Relaxed structures: Ag6InSb

One point defect at a time was put into Ag6InSb: Ag vacancy (site 2 of 4); Ag-on-In antisite. The perfect cell has 32 atoms. Its lattice was held, and the atoms relaxed.

Ag6InSb (Pmm2), relaxed in r2SCAN (VASP):
{"group": "Pmm2", "cell": {"a": 4.842, "b": 6.003, "c": 5.204}, "sites": [["Ag", "1a", 0, 0, 0.9947], ["Ag", "1d", 0.5, 0.5, 0.6468], ["Ag", "2g", 0, 0.2546, 0.4756], ["Ag", "2h", 0.5, 0.2552, 0.1519], ["In", "1b", 0, 0.5, 0.9816], ["Sb", "1c", 0.5, 0, 0.6482]]}

Ag6InSb (Pmm2), relaxed in PBEsol (VASP):
{"group": "Pmm2", "cell": {"a": 4.788, "b": 5.908, "c": 5.141}, "sites": [["Ag", "1a", 0, 0, 0.9938], ["Ag", "1d", 0.5, 0.5, 0.6449], ["Ag", "2g", 0, 0.2529, 0.4766], ["Ag", "2h", 0.5, 0.2542, 0.1521], ["In", "1b", 0, 0.5, 0.9806], ["Sb", "1c", 0.5, 0, 0.6497]]}

A neutral Ag vacancy (site 2 of 4) in Ag6InSb (Pmm2), 32-atom cell, relaxed in r2SCAN (VASP):
{"group": "Imm2", "cell": {"a": 9.685, "b": 12.007, "c": 10.408}, "sites": [["Ag", "2a", 0, 0, 0.0733], ["Ag", "2a", 0, 0, 0.5721], ["Ag", "2b", 0, 0.5, 0.5743], ["Ag", "4d", 0, 0.1214, 0.8275], ["Ag", "4d", 0, 0.1233, 0.3236], ["Ag", "4d", 0, 0.3777, 0.3267], ["Ag", "4d", 0, 0.3784, 0.8285], ["Ag", "8e", 0.249, 0.1225, 0.9893], ["Ag", "8e", 0.2493, 0.2518, 0.247], ["Ag", "8e", 0.2493, 0.3776, 0.9873], ["In", "4c", 0.244, 0.5, 0.2361], ["In", "4c", 0.2495, 0.5, 0.7422], ["Sb", "4d", 0, 0.2497, 0.5754], ["Sb", "4d", 0, 0.2585, 0.0727]]}

A neutral Ag vacancy (site 2 of 4) in Ag6InSb (Pmm2), 32-atom cell, relaxed in PBEsol (VASP):
{"group": "Imm2", "cell": {"a": 9.576, "b": 11.816, "c": 10.281}, "sites": [["Ag", "2a", 0, 0, 0.0726], ["Ag", "2a", 0, 0, 0.5715], ["Ag", "2b", 0, 0.5, 0.5738], ["Ag", "4d", 0, 0.122, 0.8275], ["Ag", "4d", 0, 0.1236, 0.3236], ["Ag", "4d", 0, 0.3772, 0.3278], ["Ag", "4d", 0, 0.378, 0.8284], ["Ag", "8e", 0.2488, 0.1234, 0.9896], ["Ag", "8e", 0.2492, 0.2517, 0.2467], ["Ag", "8e", 0.2498, 0.3769, 0.9873], ["In", "4c", 0.2438, 0.5, 0.2355], ["In", "4c", 0.2495, 0.5, 0.7412], ["Sb", "4d", 0, 0.2496, 0.5763], ["Sb", "4d", 0, 0.2586, 0.0736]]}

A neutral Ag-on-In antisite in Ag6InSb (Pmm2), 32-atom cell, relaxed in r2SCAN (VASP):
{"group": "Imm2", "cell": {"a": 9.685, "b": 12.007, "c": 10.408}, "sites": [["Ag", "2b", 0, 0.5, 0.9903], ["Ag", "4c", 0.2475, 0.5, 0.8236], ["Ag", "4c", 0.2494, 0, 0.8233], ["Ag", "4d", 0, 0.1223, 0.7369], ["Ag", "4d", 0, 0.124, 0.2361], ["Ag", "4d", 0, 0.2497, 0.4978], ["Ag", "4d", 0, 0.253, 0.9963], ["Ag", "4d", 0, 0.3768, 0.7407], ["Ag", "4d", 0, 0.3801, 0.2374], ["Ag", "8e", 0.2483, 0.3791, 0.0758], ["Ag", "8e", 0.25, 0.1232, 0.0753], ["In", "2a", 0, 0, 0.489], ["In", "2a", 0, 0, 0.9906], ["In", "2b", 0, 0.5, 0.4945], ["Sb", "8e", 0.2493, 0.2518, 0.8249]]}

A neutral Ag-on-In antisite in Ag6InSb (Pmm2), 32-atom cell, relaxed in PBEsol (VASP):
{"group": "Imm2", "cell": {"a": 9.576, "b": 11.816, "c": 10.281}, "sites": [["Ag", "2b", 0, 0.5, 0.9897], ["Ag", "4c", 0.2475, 0.5, 0.8232], ["Ag", "4c", 0.2494, 0, 0.8224], ["Ag", "4d", 0, 0.1232, 0.7371], ["Ag", "4d", 0, 0.1246, 0.2368], ["Ag", "4d", 0, 0.2501, 0.4975], ["Ag", "4d", 0, 0.2532, 0.9958], ["Ag", "4d", 0, 0.3763, 0.7417], ["Ag", "4d", 0, 0.3791, 0.2374], ["Ag", "8e", 0.2481, 0.3785, 0.0755], ["Ag", "8e", 0.25, 0.1235, 0.0759], ["In", "2a", 0, 0, 0.4883], ["In", "2a", 0, 0, 0.9897], ["In", "2b", 0, 0.5, 0.4932], ["Sb", "8e", 0.2496, 0.2512, 0.8255]]}
